Relaxed structures: P4/mmm MnPt(110) on Cmm2 V2MoO8(010)

1 cell of MnPt(110) on 1 of V2MoO8(010), with [001] along [100]; the film is strained by +0.1% and +0.1% in the plane and −0.1% along its normal. The learned potential PET-MAD placed the film on the substrate, for up to three pairs of terminations. DFT then relaxed up to 6 Å on each side of the interface, with the rest of the substrate held and the rest of the film rigid, and the same atoms of each slab alone.

The interface (6 Mn, 3 Mo, 24 O, 6 Pt and 6 V atoms), relaxed in r2SCAN+rVV10:
45
Lattice="3.6542 0 0 0 3.9991 0 0 0 53.76" pbc="T T F"
O 1.704 3.449 7.285
O 3.588 1.367 7.453
V 0.068 3.779 7.69
O 3.653 3.598 9.425
O 3.568 1.61 11.296
O 1.772 3.528 11.303
Mo 3.525 3.913 11.295
O 0 3.604 13.161
O 0 1.577 14.885
V 0 3.973 14.893
O 1.827 3.65 15.296
O 0 3.65 16.873
O 1.827 1.577 17.283
V 1.827 3.973 17.275
O 1.827 3.604 19.007
O 1.827 1.603 20.884
O 0 3.535 20.884
Mo 1.827 3.897 20.884
O 1.827 3.604 22.76
O 1.827 1.577 24.485
V 1.827 3.973 24.493
O 0 3.65 24.895
O 1.827 3.65 26.472
O 0 1.577 26.882
V 0 3.973 26.874
O 0 3.604 28.606
Mo 0 3.854 30.434
O 0 1.558 30.527
O 1.827 3.464 30.548
O 0.003 3.606 32.476
V 0.005 3.772 34.119
O 0.006 1.437 34.404
O 1.833 3.456 34.564
Mn 1.833 3.45 36.513
Pt 0.008 1.479 36.594
Mn 1.835 1.47 38.502
Pt 0.007 3.469 38.563
Pt 0.008 1.472 40.543
Mn 1.835 3.474 40.522
Mn 1.835 1.472 42.531
Pt 0.008 3.471 42.531
Pt 0.008 1.472 44.526
Mn 1.835 3.471 44.526
Mn 1.835 1.472 46.522
Pt 0.008 3.471 46.522

The slab of Cmm2 V2MoO8(010) alone (3 Mo, 24 O and 6 V atoms), relaxed in r2SCAN+rVV10:
33
Lattice="3.6542 0 0 0 3.9991 0 0 0 40.32" pbc="T T F"
O 1.704 3.449 6.562
O 3.588 1.367 6.73
V 0.068 3.779 6.967
O 3.653 3.598 8.702
O 3.568 1.61 10.573
O 1.772 3.528 10.58
Mo 3.525 3.913 10.572
O 0 3.604 12.438
O 0 1.577 14.162
V 0 3.973 14.171
O 1.827 3.65 14.572
O 0 3.65 16.15
O 1.827 1.577 16.56
V 1.827 3.973 16.552
O 1.827 3.604 18.284
O 1.827 1.603 20.161
O 0 3.535 20.161
Mo 1.827 3.897 20.161
O 1.827 3.604 22.037
O 1.827 1.577 23.762
V 1.827 3.973 23.77
O 0 3.65 24.172
O 1.827 3.65 25.749
O 0 1.577 26.159
V 0 3.973 26.151
O 0 3.604 27.883
O 1.724 3.503 29.726
Mo 3.45 3.893 29.746
O 3.495 1.595 29.755
O 0.011 3.587 31.606
V 3.618 3.782 33.347
O 0.113 1.372 33.569
O 1.994 3.453 33.778

The strained slab of P4/mmm MnPt(110) alone (6 Mn and 6 Pt atoms), relaxed in r2SCAN+rVV10:
12
Lattice="3.6542 0 0 0 3.9991 0 0 0 23.04" pbc="T T F"
Mn 1.838 3.473 6.448
Pt 0.007 1.475 6.618
Mn 1.835 1.475 8.505
Pt 0.008 3.475 8.528
Pt 0.009 1.475 10.517
Mn 1.836 3.474 10.512
Mn 1.836 1.475 12.518
Pt 0.009 3.474 12.518
Pt 0.009 1.475 14.513
Mn 1.836 3.474 14.513
Mn 1.836 1.475 16.509
Pt 0.009 3.474 16.509
